Relaxed surfaces of Nb12SnGe3 (R-3c)

Miller indices refer to the conventional cell with roughly a = 14.7 Å, c = 9.0 Å. A slab's termination, or an adsorbate's site, needn't be the most stable one. Unless it was free, the lattice is the bulk crystal's, which may come from another functional.

A (11-20) slab (12 Ge, 48 Nb and 4 Sn atoms), relaxed in r2SCAN with the first 24 atoms held:
64
Lattice="8.9796 0 0 -2.9932 8.4754 0 0 0 28.5212" pbc="T T F"
Nb 3.705 0.536 11.924
Nb -2.208 7.939 11.924
Nb 3.741 3.692 11.968
Nb 6.735 4.783 11.968
Nb 6.735 0 12.792
Nb 8.195 2.162 12.862
Nb 0.748 4.238 12.913
Nb 2.281 6.313 12.862
Nb 2.245 1.678 13.761
Nb 5.275 2.699 13.791
Nb 5.202 5.777 13.791
Nb -0.748 6.798 13.761
Sn 0 0 14.73
Sn 4.49 0 14.73
Ge -1.497 4.238 14.73
Ge 2.993 4.238 14.73
Nb 6.735 1.678 15.699
Nb 0.785 2.699 15.668
Nb 0.712 5.777 15.668
Nb 3.741 6.798 15.699
Nb 5.238 4.238 16.546
Nb 3.705 2.162 16.598
Nb -2.208 6.313 16.598
Nb 2.245 0 16.667
Sn -1.424 4.185 7.439
Sn 2.92 4.29 7.439
Ge 8.849 0.075 7.704
Ge 1.627 8.4 7.704
Nb 6.606 1.605 8.31
Nb 0.839 2.492 8.345
Nb 0.657 5.983 8.345
Nb 3.87 6.87 8.31
Nb 2.245 0 9.194
Nb 3.773 2.082 9.237
Nb 6.703 6.394 9.237
Nb 5.238 4.238 9.28
Nb 8.152 0.604 10.223
Nb -0.662 3.664 10.176
Nb 2.159 4.811 10.176
Nb 2.324 7.872 10.223
Ge 1.497 2.118 11.081
Ge 5.964 2.137 11.077
Ge 4.512 6.339 11.077
Ge 0 6.357 11.081
Nb 8.206 0.537 17.539
Nb -0.753 3.699 17.484
Nb 2.249 4.777 17.484
Nb 2.27 7.938 17.539
Ge 1.494 2.118 18.332
Ge 5.953 2.137 18.329
Ge 4.524 6.339 18.329
Ge 0.003 6.357 18.332
Nb 3.789 3.656 19.449
Nb 6.687 4.819 19.449
Nb 3.666 0.564 19.462
Nb -2.169 7.911 19.462
Nb 6.735 0 20.052
Nb 8.223 2.122 20.053
Nb 0.748 4.238 20.051
Nb 2.253 6.353 20.053
Nb 2.051 1.767 20.956
Nb 5.461 2.533 20.951
Nb 5.016 5.942 20.951
Nb -0.554 6.708 20.956

A (11-20) slab (12 Ge, 48 Nb and 4 Sn atoms), relaxed in r2SCAN with the first 28 atoms held:
64
Lattice="8.9796 0 0 -2.9932 8.4754 0 0 0 29.4597" pbc="T T F"
Nb -0.712 2.076 11.924
Nb 0.748 4.238 11.854
Nb 2.208 6.4 11.924
Nb 6.735 0 11.975
Nb 5.238 2.56 12.823
Nb 5.238 5.915 12.823
Nb 2.208 1.539 12.853
Nb -0.712 6.936 12.853
Ge 0 0 13.791
Ge 4.49 0 13.791
Sn -1.497 4.238 13.791
Sn 2.993 4.238 13.791
Nb 6.698 1.539 14.73
Nb 3.778 6.936 14.73
Nb 0.748 2.56 14.76
Nb 0.748 5.915 14.76
Nb 2.245 0 15.608
Nb 3.778 2.076 15.659
Nb 5.238 4.238 15.729
Nb 6.698 6.4 15.659
Nb 8.231 0.546 16.553
Nb -0.712 3.701 16.598
Nb 2.208 4.774 16.598
Nb 2.245 7.93 16.553
Ge 1.497 2.119 17.461
Ge 5.986 2.119 17.461
Ge 0 6.357 17.461
Ge 4.49 6.357 17.461
Nb 6.498 1.701 7.611
Nb 0.949 2.409 7.598
Nb 4.003 6.752 7.601
Nb 2.282 0.069 8.463
Nb 3.711 2.154 8.478
Nb 5.193 4.259 8.477
Nb 6.666 6.306 8.46
Nb 8.218 0.54 9.138
Nb -0.719 3.526 9.109
Nb 2.181 4.799 9.069
Nb 2.398 7.974 9.117
Ge 1.502 2.112 10.215
Ge 6.003 2.106 10.222
Ge -0.008 6.363 10.169
Ge 4.453 6.361 10.219
Nb 3.734 0.519 11.018
Nb 3.723 3.72 11
Nb 6.725 4.788 10.966
Nb -2.233 7.916 11.025
Nb 3.792 3.662 18.331
Nb -2.167 7.91 18.344
Nb 3.676 0.581 18.389
Nb 6.663 4.824 18.35
Nb 6.73 0.03 19.227
Nb 8.162 2.145 19.285
Nb 0.719 4.22 19.264
Nb 2.273 6.355 19.296
Nb 2.105 1.703 20.217
Nb 5.385 2.632 20.221
Nb -0.718 6.82 20.187
Nb 5.124 5.88 20.252
Ge 3.143 4.126 20.877
Ge 7.413 4.341 20.914
Sn 5.984 8.462 21.106
Sn 4.424 0.032 21.183
Nb 1.036 5.486 21.611

A (10-10) slab (18 Ge, 72 Nb and 6 Sn atoms), relaxed in r2SCAN with the first 32 atoms held:
96
Lattice="8.9796 0 0 0 14.6797 0 0 0 26.4997" pbc="T T F"
Nb 8.195 2.806 11.637
Nb 3.741 4.578 11.628
Nb 8.231 10.102 11.628
Nb 3.705 11.873 11.637
Sn 0 0 12.173
Sn 4.49 0 12.173
Nb 2.245 1.937 12.173
Nb 6.735 5.523 12.173
Ge 0 7.34 12.173
Ge 4.49 7.34 12.173
Nb 2.245 9.156 12.173
Nb 6.735 12.742 12.173
Nb 5.275 2.806 12.71
Nb 0.748 4.578 12.719
Nb 5.238 10.102 12.719
Nb 0.785 11.873 12.71
Nb 2.281 6.401 13.713
Nb 6.771 8.278 13.713
Nb 6.735 0.969 13.851
Nb 2.245 13.711 13.851
Nb 5.202 5.472 14.249
Nb 0.712 9.208 14.249
Nb 0.785 1.868 14.336
Ge 2.993 3.67 14.292
Ge 7.483 3.67 14.292
Ge 2.993 11.01 14.292
Ge 7.483 11.01 14.292
Nb 5.275 12.812 14.336
Nb 8.231 6.371 14.733
Nb 3.741 8.309 14.733
Nb 3.705 0.939 14.872
Nb 8.195 13.741 14.872
Nb 2.122 2.597 7.678
Nb 6.549 4.632 7.673
Nb 2.06 10.047 7.673
Nb 6.611 12.083 7.678
Sn 3.095 7.311 7.807
Sn 7.585 7.369 7.807
Nb 5.498 1.926 8.011
Nb 0.967 5.294 7.995
Nb 5.457 9.386 7.995
Nb 1.009 12.754 8.011
Ge 7.567 0.004 8.095
Ge 3.078 14.676 8.095
Nb 8.182 2.907 8.564
Nb 3.715 4.414 8.573
Nb 8.205 10.266 8.573
Nb 3.692 11.773 8.564
Nb 0.784 0.965 9.46
Nb 5.273 13.714 9.46
Nb 5.252 6.343 9.573
Nb 0.762 8.337 9.573
Nb 3.771 1.892 9.985
Nb 8.267 5.468 10.007
Nb 3.777 9.212 10.007
Nb 8.261 12.788 9.985
Ge 1.476 3.657 10.151
Ge 5.973 3.687 10.164
Ge 1.483 10.993 10.164
Ge 5.966 11.023 10.151
Nb 6.691 1.002 10.525
Nb 2.201 13.677 10.525
Nb 2.193 6.376 10.558
Nb 6.682 8.304 10.558
Nb 5.274 2.717 15.884
Nb 0.759 4.565 15.864
Nb 5.249 10.114 15.864
Nb 0.784 11.963 15.884
Ge 1.48 0.006 16.328
Sn 5.993 7.328 16.309
Sn 1.503 7.352 16.309
Ge 5.97 14.674 16.328
Nb 8.171 1.799 16.477
Nb 3.688 5.476 16.479
Nb 8.178 9.204 16.479
Nb 3.681 12.88 16.477
Nb 2.228 2.703 16.963
Nb 6.728 4.581 16.995
Nb 2.239 10.099 16.995
Nb 6.718 11.977 16.963
Nb 3.771 0.772 17.918
Nb 8.261 13.907 17.918
Nb 8.28 6.531 18.009
Nb 3.79 8.149 18.009
Ge 4.429 3.636 18.375
Ge 8.936 3.67 18.373
Ge 4.446 11.009 18.373
Ge 8.919 11.043 18.375
Nb 6.468 1.71 18.471
Nb 2.031 5.541 18.52
Nb 6.521 9.138 18.52
Nb 1.978 12.97 18.471
Nb 0.857 1.026 18.789
Nb 5.278 6.273 18.839
Nb 0.788 8.407 18.839
Nb 5.346 13.654 18.789

A (21-31) slab (18 Ge, 72 Nb and 6 Sn atoms), relaxed in r2SCAN with the first 32 atoms held:
96
Lattice="8.9884 0 0 -0.0088 14.669 0 0 0 26.5822" pbc="T T F"
Nb 0.728 4.584 11.627
Nb 5.242 2.742 11.705
Nb 5.184 10.052 11.708
Nb 0.826 11.868 11.719
Sn 0 0 12.219
Ge 4.494 0 12.219
Nb 2.33 1.834 12.16
Nb 6.753 5.501 12.208
Ge -0.004 7.334 12.219
Ge 4.49 7.334 12.219
Nb 2.226 9.168 12.23
Nb 6.65 12.835 12.278
Nb 8.154 2.801 12.719
Nb 3.795 4.617 12.73
Nb 3.738 11.927 12.732
Nb 8.252 10.085 12.811
Nb 2.243 6.468 13.719
Nb 6.721 8.259 13.802
Nb 2.291 13.752 13.846
Nb 6.705 0.949 13.852
Nb 3.778 1.777 14.33
Sn 1.495 3.665 14.337
Ge 5.989 3.665 14.337
Nb 8.2 5.554 14.345
Nb 3.757 9.221 14.307
Ge 1.491 11 14.337
Ge 5.985 11 14.337
Nb 8.212 12.779 14.368
Nb 5.273 6.382 14.823
Nb 0.69 8.248 14.828
Nb 5.249 13.741 14.872
Nb 0.748 0.863 14.956
Nb 2.36 2.632 7.727
Nb 6.895 4.615 7.716
Nb 2.392 9.96 7.72
Nb 6.795 12.108 7.671
Sn 5.872 7.359 7.826
Nb 7.96 1.933 8.043
Nb 8.081 9.251 8.014
Nb 3.505 12.725 8.033
Ge 5.885 0.022 8.131
Nb 3.47 5.357 8.052
Ge 1.453 14.665 8.148
Ge 1.461 7.317 8.153
Nb 5.27 2.893 8.617
Nb 0.774 4.454 8.597
Nb 5.243 10.253 8.57
Nb 0.839 11.774 8.56
Nb 8.193 13.771 9.431
Nb 3.722 0.975 9.577
Nb 8.244 6.369 9.564
Nb 3.721 8.315 9.597
Nb 0.713 1.904 10.015
Nb 5.198 5.466 10.042
Nb 0.739 9.18 10.041
Nb 5.155 12.838 10.05
Ge 3.004 3.677 10.202
Ge 7.481 3.67 10.192
Ge 3.013 10.984 10.194
Sn 7.494 11.036 10.205
Nb 6.743 0.964 10.597
Nb 2.289 6.379 10.636
Nb 6.758 8.236 10.62
Nb 2.316 13.686 10.61
Nb 8.158 2.681 15.94
Nb 3.769 4.566 15.942
Nb 8.188 10.045 15.92
Nb 3.692 11.955 15.958
Sn 2.983 7.336 16.338
Ge 3.003 0.019 16.375
Ge 7.466 7.336 16.357
Ge 7.47 14.644 16.358
Nb 5.296 1.807 16.506
Nb 5.312 9.152 16.508
Nb 0.788 12.869 16.515
Nb 0.733 5.535 16.554
Nb 6.745 4.629 16.978
Nb 2.23 10.075 17.016
Nb 6.764 11.98 16.97
Nb 2.279 2.707 17.072
Nb 5.203 13.93 17.94
Nb 0.694 0.764 17.966
Nb 5.233 6.537 17.987
Nb 0.678 8.133 17.989
Ge 0.036 3.632 18.407
Ge 4.589 3.66 18.43
Ge 0.02 10.987 18.397
Nb 6.985 1.711 18.51
Nb 2.496 5.508 18.543
Nb 6.997 9.017 18.522
Nb 2.453 13.001 18.51
Sn 4.601 11.019 18.719
Nb 3.633 1.054 18.834
Nb 8.125 6.281 18.828
Nb 8.089 13.623 18.83
Nb 3.623 8.277 18.908

A (10-11) slab (12 Ge, 48 Nb and 4 Sn atoms), relaxed in r2SCAN with the first 24 atoms held:
64
Lattice="8.9884 0 0 -2.999 8.4733 0 0 0 28.5833" pbc="T T F"
Nb 3.825 2.055 12.025
Nb 5.273 4.225 11.97
Nb 6.721 6.361 12.025
Nb -0.737 8.438 12.08
Nb 6.737 1.599 12.933
Nb 0.69 5.838 12.908
Nb 3.757 6.942 12.943
Nb 0.661 2.613 12.993
Sn 2.99 4.23 13.859
Ge 7.484 4.23 13.859
Ge 1.491 8.467 13.859
Ge 5.985 8.467 13.859
Nb 5.32 5.848 14.724
Nb 2.223 1.519 14.775
Nb 5.29 2.623 14.809
Nb -0.756 6.861 14.785
Nb 6.717 0.023 15.638
Nb -0.74 2.1 15.692
Nb 0.707 4.236 15.747
Nb 2.156 6.406 15.692
Nb 3.754 0.526 16.6
Nb 6.769 4.714 16.576
Nb -2.203 7.974 16.61
Nb 3.738 3.61 16.66
Nb 2.053 1.647 7.566
Nb 5.469 2.497 7.611
Nb 5.057 5.972 7.618
Nb -0.562 6.699 7.616
Nb 8.202 2.122 8.482
Nb 0.73 4.277 8.483
Nb 2.248 6.354 8.538
Nb 3.754 8.462 8.543
Nb 3.736 0.553 9.07
Nb 3.834 3.693 9.097
Nb 6.673 4.784 9.135
Nb -2.222 7.865 9.108
Sn 1.519 2.107 10.279
Ge 5.991 2.115 10.25
Ge 4.506 6.341 10.266
Ge -0.038 6.374 10.255
Nb 8.189 0.5 11.116
Nb -0.782 3.735 11.124
Nb 2.231 4.845 11.057
Nb 2.241 7.931 11.113
Ge 1.512 2.089 17.498
Ge 5.979 2.11 17.508
Sn 4.517 6.321 17.504
Ge -0.037 6.366 17.509
Nb 8.175 0.63 18.411
Nb -0.684 3.629 18.382
Nb 2.103 4.782 18.367
Nb 2.303 7.903 18.387
Nb -0.724 8.45 19.347
Nb 3.731 2.114 19.394
Nb 5.243 4.194 19.44
Nb -2.187 6.308 19.398
Nb 6.587 1.675 20.259
Nb 0.867 2.629 20.265
Nb 0.629 5.891 20.295
Nb 3.75 6.774 20.338
Ge -1.366 4.13 20.898
Ge 2.864 4.319 20.885
Ge 1.594 8.373 20.891
Sn 8.901 0.036 21.147

A (02-21) slab (12 Ge, 48 Nb and 4 Sn atoms), relaxed in r2SCAN with the first 28 atoms held:
64
Lattice="10.3763 0 0 0.0076 10.3763 0 0 0 25.1421" pbc="T T F"
Nb 3.893 5.118 11.209
Nb 6.501 5.206 11.219
Nb 3.904 0.064 11.266
Ge 2.594 2.596 11.281
Ge 7.782 2.596 11.281
Nb 1.285 5.128 11.297
Nb 9.081 5.203 11.294
Sn 2.598 7.784 11.281
Ge 7.786 7.784 11.281
Nb 6.491 10.365 11.268
Nb 9.071 10.363 11.343
Nb 1.295 0.074 11.354
Nb 5.203 2.535 12.564
Nb 10.362 2.584 12.578
Nb 10.317 7.801 12.592
Nb 5.263 7.857 12.578
Nb 7.764 1.287 13.813
Nb 7.854 3.895 13.803
Ge 5.184 0.004 13.875
Ge 10.373 0.004 13.875
Nb 2.604 1.301 13.862
Nb 2.531 3.881 13.86
Sn 5.188 5.192 13.875
Ge 10.376 5.192 13.875
Nb 2.523 6.489 13.948
Nb 7.845 6.503 13.891
Nb 2.613 9.097 13.937
Nb 7.772 9.083 13.888
Nb 5.313 2.562 7.536
Nb 10.258 2.791 7.519
Nb 5.154 7.792 7.511
Sn 0.017 10.36 8.474
Ge 5.197 0.006 8.711
Ge 0.006 5.211 8.719
Ge 5.191 5.16 8.679
Nb 2.661 6.499 8.731
Nb 2.73 9.05 8.728
Nb 2.665 1.359 8.783
Nb 7.718 1.35 8.791
Nb 2.532 3.846 8.778
Nb 7.834 3.86 8.791
Nb 7.756 6.538 8.788
Nb 7.709 9.026 8.801
Nb 10.282 7.738 9.811
Nb 0.016 2.628 9.977
Nb 5.183 2.607 9.969
Nb 5.231 7.761 9.969
Nb 10.381 7.791 15.151
Nb 5.139 2.526 15.365
Nb 0.059 2.617 15.377
Nb 5.146 7.839 15.407
Nb 3.928 0 16.349
Nb 1.244 5.247 16.349
Nb 9.13 5.306 16.343
Nb 1.25 10.349 16.325
Nb 6.433 10.334 16.329
Nb 9.143 10.281 16.327
Ge 2.591 2.603 16.366
Nb 3.912 5.203 16.401
Nb 6.439 5.257 16.402
Ge 7.782 7.797 16.439
Ge 2.536 7.795 16.477
Sn 7.795 2.604 16.608
Nb 10.341 7.808 17.63

A (01-12) slab (18 Ge, 72 Nb and 6 Sn atoms), relaxed in r2SCAN with the first 32 atoms held:
96
Lattice="8.9884 0 0 0 14.6797 0 0 0 26.484" pbc="T T F"
Nb 2.33 0.969 11.624
Nb 6.824 6.371 11.624
Nb 2.211 8.278 11.704
Nb 6.705 13.741 11.704
Nb 5.242 1.816 12.182
Ge 2.995 3.67 12.182
Ge 7.489 3.67 12.182
Nb 0.748 5.523 12.182
Nb 5.242 9.277 12.182
Ge 2.995 11.01 12.182
Ge 7.489 11.01 12.182
Nb 0.748 12.742 12.182
Nb 8.154 0.969 12.741
Nb 3.66 6.371 12.741
Nb 8.273 8.278 12.66
Nb 3.778 13.741 12.66
Nb 0.728 2.806 13.738
Nb 5.222 4.534 13.738
Nb 0.731 10.102 13.775
Nb 5.225 11.918 13.775
Sn 1.495 0 14.299
Ge 5.989 0 14.299
Nb 3.795 1.868 14.319
Nb 8.289 5.472 14.319
Ge 1.495 7.34 14.299
Sn 5.989 7.34 14.299
Nb 3.689 9.208 14.279
Nb 8.183 12.812 14.279
Nb 6.753 2.762 14.823
Nb 2.259 4.578 14.823
Nb 6.756 10.146 14.86
Nb 2.262 11.873 14.86
Nb 5.206 8.408 7.644
Nb 0.712 13.612 7.644
Nb 5.137 1.032 7.688
Nb 0.642 6.308 7.688
Nb 8.466 1.807 7.981
Nb 3.972 5.533 7.981
Nb 8.496 9.052 7.986
Nb 4.002 12.968 7.986
Ge 1.55 3.65 8.103
Ge 6.044 3.69 8.103
Ge 1.562 10.994 8.102
Ge 6.056 11.026 8.102
Nb 2.242 0.795 8.515
Nb 6.736 6.545 8.515
Nb 2.172 8.127 8.53
Nb 6.666 13.893 8.53
Nb 3.75 2.709 9.519
Nb 8.244 4.631 9.519
Nb 3.77 10.091 9.478
Nb 8.264 11.928 9.478
Nb 6.764 1.831 9.994
Nb 2.27 5.509 9.994
Nb 6.833 9.164 10.001
Nb 2.339 12.856 10.001
Ge 4.5 0.002 10.147
Ge 0.006 7.338 10.147
Sn 4.497 7.351 10.177
Sn 0.003 14.668 10.177
Nb 0.733 2.772 10.619
Nb 5.227 4.567 10.619
Nb 0.718 10.062 10.589
Nb 5.212 11.958 10.589
Nb 8.247 0.968 15.91
Nb 3.753 6.372 15.91
Nb 8.322 8.332 15.935
Nb 3.828 13.688 15.935
Ge 0.014 3.658 16.305
Ge 4.508 3.682 16.305
Ge 0.011 11.05 16.317
Ge 4.505 10.97 16.317
Nb 2.231 1.909 16.494
Nb 6.725 5.43 16.494
Nb 2.195 9.199 16.459
Nb 6.69 12.82 16.459
Nb 5.239 0.987 16.918
Nb 0.745 6.353 16.918
Nb 5.187 8.316 17
Nb 0.692 13.704 17
Nb 6.765 2.886 17.895
Nb 2.27 4.454 17.895
Nb 6.788 10.281 17.903
Nb 2.294 11.738 17.903
Ge 7.402 0.013 18.364
Ge 2.907 7.327 18.364
Nb 0.457 1.948 18.459
Nb 4.951 5.392 18.459
Nb 0.547 9.346 18.461
Nb 5.041 12.674 18.461
Sn 7.387 7.363 18.674
Sn 2.893 14.657 18.674
Nb 3.913 2.716 18.799
Nb 8.408 4.624 18.799
Nb 3.879 9.927 18.782
Nb 8.373 12.092 18.782

A (12-32) slab (24 Ge, 96 Nb and 8 Sn atoms), relaxed in r2SCAN with the first 44 atoms held:
128
Lattice="10.3763 0 0 5.1806 16.41 0 0 0 27.8918" pbc="T T F"
Sn 2.59 1.639 11.878
Ge 7.778 1.639 11.878
Ge 5.181 9.844 11.878
Sn 10.369 9.844 11.878
Nb 5.256 2.893 12.219
Nb 10.31 2.888 12.278
Nb 7.756 15.114 12.282
Nb 12.973 15.165 12.284
Nb 3.896 12.31 12.634
Nb 6.476 12.289 12.706
Nb 9.056 12.359 12.732
Nb 11.664 12.397 12.652
Nb 10.383 5.335 13.096
Nb 5.166 5.364 13.054
Nb 7.712 9.414 13.117
Nb 13.034 9.364 13.085
Ge 2.586 6.561 13.518
Ge 7.775 6.561 13.518
Ge 5.177 14.766 13.518
Ge 10.365 14.766 13.518
Nb 7.838 3.708 13.92
Nb 5.166 7.787 13.941
Nb 2.515 3.758 13.951
Nb 10.383 7.759 13.982
Nb 6.494 0.763 14.304
Nb 9.074 0.834 14.33
Nb 3.885 0.726 14.384
Nb 1.277 0.812 14.402
Nb 5.24 10.234 14.759
Nb 10.293 10.23 14.817
Nb 7.757 14.368 14.753
Nb 12.974 14.418 14.754
Sn 5.181 3.278 15.158
Ge 10.369 3.278 15.158
Ge 7.771 11.483 15.158
Sn 12.959 11.483 15.158
Nb 5.248 12.737 15.5
Nb 12.944 8.548 15.562
Nb 7.785 8.599 15.564
Nb 10.302 12.732 15.558
Nb 9.084 5.744 15.915
Nb 6.476 5.831 15.933
Nb 11.664 5.723 15.987
Nb 3.867 5.793 16.013
Nb 7.534 0.628 7.567
Nb 5.247 4.344 7.718
Nb 6.557 13.952 8.048
Nb 9.003 13.974 8.04
Nb 11.74 14.023 8.008
Nb 14.128 14.013 8.022
Nb 12.997 11.318 8.247
Nb 5.18 6.759 8.302
Sn 7.834 8.177 8.293
Nb 7.778 11.319 8.264
Sn 10.381 0.17 8.361
Nb 10.584 6.893 8.451
Ge 2.682 8.18 8.591
Ge 10.33 16.399 8.736
Nb 2.786 5.339 8.947
Nb 7.648 5.301 9.01
Nb 5.187 9.336 9.126
Nb 10.474 9.307 9.052
Nb 3.901 2.525 9.448
Nb 6.488 2.437 9.469
Nb 9.063 2.496 9.55
Nb 1.315 2.594 9.468
Nb 10.356 11.886 9.674
Nb 7.77 15.974 9.661
Nb 5.192 11.88 9.762
Nb 12.935 16.004 9.814
Ge 5.195 4.922 10.349
Ge 10.364 4.92 10.302
Ge 12.955 13.089 10.334
Ge 7.789 13.085 10.362
Nb 7.717 10.249 10.554
Nb 13.026 10.269 10.553
Nb 5.22 14.356 10.634
Nb 10.339 14.35 10.688
Nb 9.071 7.319 11.043
Nb 11.688 7.348 10.984
Nb 3.916 7.359 11.043
Nb 6.48 7.351 11.018
Nb 7.77 4.52 11.445
Nb 2.601 4.555 11.438
Nb 5.24 0.378 11.53
Nb 10.314 0.415 11.469
Nb 5.164 15.151 16.384
Nb 10.378 15.17 16.372
Nb 2.548 2.832 16.479
Nb 7.822 2.829 16.461
Ge 2.593 0.022 16.749
Ge 7.772 0.037 16.73
Ge 5.196 8.23 16.738
Ge 10.338 8.222 16.743
Nb 10.365 1.23 17.136
Nb 5.185 1.219 17.179
Nb 7.815 13.528 17.282
Nb 12.908 13.603 17.309
Nb 6.487 10.621 17.556
Nb 11.632 10.637 17.625
Nb 9.07 10.683 17.554
Nb 3.886 10.603 17.691
Nb 2.598 7.786 18.008
Nb 10.407 3.625 18.069
Nb 5.114 3.673 18.117
Nb 7.667 7.795 18.19
Ge 10.359 13.089 18.322
Ge 2.572 4.91 18.393
Sn 7.771 4.906 18.583
Sn 5.181 13.066 18.604
Nb 10.473 6.258 18.654
Nb 5.072 6.337 18.78
Nb 2.596 1.818 18.95
Nb 7.779 1.784 18.934
Nb 6.552 15.633 19.101
Nb 9.014 15.579 19.114
Nb 11.705 15.564 19.128
Nb 14.18 15.632 19.114
Nb 10.349 8.655 19.475
Nb 5.044 8.761 19.485
Nb 12.731 12.508 19.598
Nb 7.987 12.562 19.627
Ge 5.187 1.494 19.843
Ge 10.375 1.502 19.825
Ge 7.846 9.844 19.884
Ge 12.819 9.735 19.999
Nb 2.412 7.042 20.35
Nb 10.338 11.148 20.269

A (41-50) slab (24 Ge, 96 Nb and 8 Sn atoms), relaxed in r2SCAN with the first 48 atoms held:
128
Lattice="8.9796 0 0 -2.9932 22.4237 0 0 0 25.9049" pbc="T T F"
Nb 2.245 11.513 11.199
Nb 0.748 14.209 11.236
Nb 8.268 0.176 11.267
Nb 6.698 3.033 11.264
Nb -2.208 18.03 11.512
Nb 2.208 1.19 11.618
Nb 3.705 6.753 11.569
Sn 0 9.61 11.565
Sn 4.49 9.61 11.565
Nb 5.275 12.467 11.562
Ge -1.497 20.822 11.565
Ge 2.993 20.822 11.565
Nb 8.231 5.011 11.895
Nb 6.735 7.708 11.931
Nb 2.281 16.187 11.867
Nb 0.712 19.044 11.863
Nb 3.741 18.253 12.509
Nb 2.245 4.186 12.609
Nb 0.785 6.956 12.622
Nb 5.202 15.376 12.569
Nb -0.748 16.35 12.875
Nb 0.748 22.011 12.938
Ge 0 2.403 12.952
Ge 4.49 2.403 12.952
Nb 5.238 5.218 12.966
Nb 6.735 10.878 13.03
Ge -1.497 13.614 12.952
Ge 2.993 13.614 12.952
Nb 6.735 0.619 13.296
Nb 0.785 11.853 13.336
Nb 5.202 20.273 13.282
Nb 2.245 8.976 13.396
Nb 5.275 8.185 14.041
Nb 3.705 11.042 14.038
Nb -0.748 19.521 13.973
Nb -2.245 22.217 14.01
Nb 6.771 3.615 14.286
Ge 2.993 6.407 14.34
Ge 7.483 6.407 14.34
Nb 0.712 14.761 14.343
Sn 1.497 17.619 14.34
Sn 5.986 17.619 14.34
Nb 2.281 20.476 14.336
Nb -0.785 9.198 14.393
Nb 2.281 1.772 14.641
Nb 0.712 4.629 14.638
Nb 5.238 13.02 14.669
Nb 3.741 15.716 14.706
Nb 6.643 6.211 7.668
Ge 7.674 8.732 7.667
Ge 2.97 8.873 7.713
Nb 0.601 17.257 7.696
Nb 0.958 7.002 7.855
Nb 4.071 17.939 7.905
Nb 2.104 4.225 8.047
Nb 5.142 15.366 8.05
Nb 5.427 3.643 8.476
Nb -0.462 14.771 8.476
Nb 3.698 6.138 8.572
Nb -2.201 17.267 8.635
Sn 3.07 1.548 8.696
Sn 7.558 1.626 8.699
Nb 0.729 10.128 8.715
Nb 8.204 4.587 8.882
Ge 1.561 12.825 8.922
Ge 6.001 12.835 8.938
Nb 2.245 15.77 8.877
Nb 3.839 11.058 9.035
Nb 3.618 21.337 8.975
Nb 5.264 8.185 9.075
Nb -2.131 22.107 9.235
Nb -0.758 19.351 9.263
Nb 6.732 10.274 9.742
Nb 2.307 18.571 9.689
Nb -0.703 7.303 9.858
Nb 0.734 21.356 9.948
Nb 3.755 14.031 10.145
Nb 5.175 19.679 10.1
Nb 0.767 2.882 10.204
Nb 2.155 8.376 10.193
Ge 1.506 5.617 10.29
Ge 5.968 5.631 10.278
Ge 0.038 16.812 10.297
Ge 4.519 16.815 10.301
Nb 3.782 3.848 10.467
Nb -0.712 12.25 10.456
Nb 6.802 15.031 10.455
Nb 5.268 0.936 10.586
Nb 3.706 3.85 15.295
Nb 5.178 0.981 15.416
Nb -0.802 12.17 15.463
Nb 6.717 15.002 15.453
Nb 0.822 7.578 15.642
Ge 1.458 10.392 15.643
Ge 5.966 10.405 15.638
Ge 0.006 21.603 15.593
Ge 4.491 21.613 15.588
Nb 8.207 1.935 15.685
Nb 2.218 13.173 15.773
Nb 3.808 18.824 15.884
Nb 5.2 5.873 16.034
Nb 3.655 8.691 16.023
Nb -0.721 17.012 16.093
Nb -2.245 19.865 16.225
Nb 0.811 19.105 16.716
Nb 8.103 5.163 16.766
Nb 6.735 7.838 16.789
Nb 2.186 16.095 16.759
Nb 0.735 0.208 16.981
Nb 3.785 11.466 17.046
Ge 4.413 14.308 17.011
Ge -0.053 14.393 16.991
Nb 5.235 16.916 17.006
Nb 2.349 5.99 17.119
Sn 1.42 3.212 17.159
Sn 5.914 3.25 17.185
Nb 2.23 21.187 17.257
Nb 3.506 1.125 17.45
Nb -0.716 9.89 17.353
Nb 6.512 12.484 17.423
Nb 0.811 11.866 17.846
Nb 6.928 0.602 17.861
Nb 4.879 20.403 17.988
Nb 2.067 9.071 18.076
Ge 0.093 7.242 18.185
Ge 4.334 7.377 18.249
Nb 5.336 9.872 18.235
Nb -0.602 21.058 18.189
